Relaxed crystal structures

Fe3P6O20 (C2221), relaxed in r2SCAN+U:
{"group": "C222_1", "cell": {"a": 10.139, "b": 13.308, "c": 12.197}, "sites": [["Fe", "4a", 0.1444, 0, 0], ["Fe", "4b", 0, 0.2491, 0.25], ["Fe", "4b", 0, 0.7124, 0.25], ["P", "8c", 0.057, 0.2003, 0.5158], ["P", "8c", 0.2314, 0.1295, 0.6813], ["P", "8c", 0.2408, 0.0691, 0.227], ["O", "8c", 0.019, 0.2861, 0.5936], ["O", "8c", 0.0365, 0.1118, 0.9774], ["O", "8c", 0.0781, 0.2422, 0.4033], ["O", "8c", 0.1248, 0.3562, 0.2006], ["O", "8c", 0.1305, 0.1435, 0.2148], ["O", "8c", 0.1314, 0.3914, 0.771], ["O", "8c", 0.1382, 0.1831, 0.7571], ["O", "8c", 0.1948, 0.0133, 0.683], ["O", "8c", 0.198, 0.1589, 0.5576], ["O", "8c", 0.2422, 0.4894, 0.6196]]}

Fe2P2O7 (P21/c), relaxed in r2SCAN+U:
{"group": "P2_1/c", "cell": {"a": 7.117, "b": 8.516, "c": 9.009, "beta": 114.23}, "sites": [["Fe", "4e", 0.2346, 0.9303, 0.1102], ["Fe", "4e", 0.7051, 0.4423, 0.8257], ["P", "4e", 0.9402, 0.7661, 0.7598], ["P", "4e", 0.529, 0.7754, 0.4683], ["O", "4e", 0.7446, 0.8287, 0.6044], ["O", "4e", 0.3759, 0.7697, 0.5475], ["O", "4e", 0.1116, 0.7574, 0.7011], ["O", "4e", 0.9795, 0.8967, 0.8853], ["O", "4e", 0.8886, 0.6106, 0.8132], ["O", "4e", 0.4803, 0.9073, 0.3432], ["O", "4e", 0.5507, 0.6164, 0.3994]]}
